Relaxed structures: Im-3m Na(110) on Pm-3m RbCaF3(110)

9 cells of Na(110) on 4 of RbCaF3(110), with [1-11] along [1-12]; the film is strained by +0.0% and +0.0% in the plane and +0.1% along its normal. The learned potential PET-MAD placed the film on the substrate, for up to three pairs of terminations. DFT then relaxed up to 6 Å on each side of the interface, with the rest of the substrate held and the rest of the film rigid, and the same atoms of each slab alone.

The interface (Ca24F72Na36Rb24), relaxed in r2SCAN+rVV10:
156
Lattice="8.8753 6.2758 0 -8.8753 6.2758 0 0 0 43.2" pbc="T T F"
F -2.216 1.978 7.261
F 2.221 1.978 7.261
F -2.216 8.254 7.261
F 2.222 8.254 7.261
F -4.434 5.999 8.16
F 0.004 5.999 8.16
F 4.441 5.999 8.16
F 0.004 12.275 8.16
Ca -6.652 6.368 8.284
Ca -2.214 6.368 8.284
Ca 2.224 6.368 8.284
Ca 6.661 6.368 8.284
Rb 0.003 3.101 8.367
Rb -4.435 9.377 8.367
Rb 0.003 9.377 8.367
Rb 4.44 9.377 8.367
F -2.219 4.557 9.648
F 2.219 4.557 9.648
F -2.219 10.833 9.648
F 2.219 10.833 9.648
F -6.662 7.575 10.095
F -2.224 7.575 10.095
F 2.213 7.575 10.095
F 6.651 7.575 10.095
Ca -2.217 3.124 11.384
Ca 2.221 3.124 11.384
F -4.436 3.17 11.406
F 0.001 3.17 11.406
F 4.439 3.17 11.406
Ca -2.217 9.4 11.384
F 0.002 9.446 11.406
Ca 2.221 9.4 11.384
Rb -4.437 6.248 11.478
Rb 0.001 6.248 11.478
Rb 4.439 6.248 11.478
Rb 0.001 12.524 11.478
F -2.219 1.569 12.976
F 2.219 1.569 12.976
F -6.656 4.707 12.976
F -2.219 4.707 12.976
F 2.219 4.707 12.976
F 6.656 4.707 12.976
F -2.219 7.845 12.976
F 2.219 7.845 12.976
F 0 0 14.545
Rb -4.438 3.138 14.545
Rb 0 3.138 14.545
Rb 4.438 3.138 14.545
Ca -6.657 6.276 14.545
F -4.438 6.276 14.545
Ca -2.219 6.276 14.545
F 0 6.276 14.545
Ca 2.219 6.276 14.545
F 4.438 6.276 14.545
Ca 6.656 6.276 14.545
Rb 0 9.414 14.545
F -2.219 1.569 16.114
F 2.219 1.569 16.114
F -6.656 4.707 16.114
F -2.219 4.707 16.114
F 2.219 4.707 16.114
F 6.657 4.707 16.114
F -2.219 7.845 16.114
F 2.219 7.845 16.114
Rb 0 0 17.683
F -4.438 3.138 17.683
Ca -2.219 3.138 17.683
F 0 3.138 17.683
Ca 2.219 3.138 17.683
F 4.438 3.138 17.683
Rb -4.438 6.276 17.683
Rb 0 6.276 17.683
Rb 4.438 6.276 17.683
Ca -2.219 9.414 17.683
F 0 9.414 17.683
Ca 2.219 9.414 17.683
F -2.219 1.569 19.252
F 2.219 1.569 19.252
F -6.656 4.707 19.252
F -2.219 4.707 19.252
F 2.219 4.707 19.252
F 6.656 4.707 19.252
F -2.219 7.845 19.252
F 2.219 7.845 19.252
Rb -0.003 9.421 20.749
F 0.001 0.033 20.777
Rb 0.005 3.124 20.799
Ca -6.653 6.271 20.813
F -4.434 6.26 20.77
Ca -2.216 6.263 20.821
F 0.004 6.318 20.774
Ca 2.225 6.267 20.824
F 4.438 6.299 20.761
Ca 6.653 6.255 20.814
Rb -4.438 9.39 20.794
Rb 4.433 9.403 20.778
F -2.258 10.752 22.148
F -2.141 4.55 22.256
F 2.203 4.554 22.262
F 2.203 10.87 22.267
F -6.605 7.697 22.535
F 6.638 7.662 22.547
F -2.293 7.642 22.572
F 2.283 7.674 22.557
F -4.437 3.234 23.637
F 0.012 9.342 23.583
Rb -0.011 6.199 23.724
Rb 0.023 12.415 23.73
F 0.004 2.962 23.827
F 4.445 3.171 23.774
Rb -4.465 6.117 23.767
Rb 4.486 6.093 23.76
Ca -2.232 3.127 23.948
Ca -2.194 9.43 23.939
Ca 2.212 9.434 23.948
Ca 2.234 3.145 23.973
F 6.758 5.05 25.002
F -1.835 4.781 25.342
F 1.84 4.851 25.316
F -6.682 4.87 25.373
Na 0.045 3.925 26.515
Na -7.108 6.528 26.984
Na 2.699 5.927 27.086
Na -1.686 11.255 27.136
Na -2.959 5.441 27.164
Na -4.378 8.846 27.343
Na 2.626 9.815 27.301
Na -0.439 7.914 27.523
Na 5.805 8.066 27.562
Na -0.51 1.289 29.918
Na 2.285 3.427 29.974
Na -1.339 4.834 30.137
Na 5.241 5.491 30.114
Na -5.362 6.252 30.082
Na 0.468 10.478 30.138
Na 1.565 6.996 30.233
Na -2.488 8.348 30.237
Na 4.421 9.177 30.342
Na -2.476 2.079 33.099
Na 0.482 4.171 33.099
Na -3.462 5.566 33.099
Na 3.44 6.263 33.099
Na -7.407 6.96 33.099
Na -0.504 7.658 33.099
Na -4.449 9.052 33.099
Na 2.454 9.75 33.099
Na -1.49 11.144 33.099
Na -0.504 1.386 36.058
Na 2.455 3.478 36.058
Na -1.49 4.872 36.058
Na 5.413 5.57 36.058
Na -5.435 6.267 36.058
Na 1.468 6.964 36.058
Na -2.476 8.359 36.058
Na 4.427 9.056 36.058
Na 0.482 10.451 36.058

The strained slab of Im-3m Na(110) alone (Na36), relaxed in r2SCAN+rVV10:
36
Lattice="8.8753 6.2758 0 -8.8753 6.2758 0 0 0 22.4" pbc="T T F"
Na -2.628 1.948 6.84
Na 0.365 4.078 6.789
Na -3.512 5.5 6.787
Na 3.349 6.119 6.832
Na -7.424 6.911 6.805
Na -0.523 7.546 6.83
Na -4.452 8.988 6.822
Na 2.433 9.629 6.802
Na -1.489 11.047 6.787
Na -0.563 1.331 9.692
Na 2.415 3.471 9.709
Na -1.505 4.847 9.729
Na 5.418 5.526 9.689
Na -5.467 6.242 9.694
Na -2.514 8.355 9.733
Na 0.476 10.429 9.701
Na 1.466 6.924 9.759
Na 4.42 9.037 9.758
Na -2.477 2.07 12.654
Na 0.482 4.162 12.654
Na -3.463 5.556 12.654
Na 3.44 6.254 12.654
Na -7.407 6.951 12.654
Na -0.504 7.648 12.654
Na -4.449 9.043 12.654
Na 2.454 9.74 12.654
Na -1.49 11.135 12.654
Na -0.504 1.377 15.613
Na 2.454 3.469 15.613
Na -1.49 4.863 15.613
Na 5.413 5.561 15.613
Na -5.435 6.258 15.613
Na 1.468 6.955 15.613
Na -2.476 8.35 15.613
Na 4.427 9.047 15.613
Na 0.482 10.442 15.613
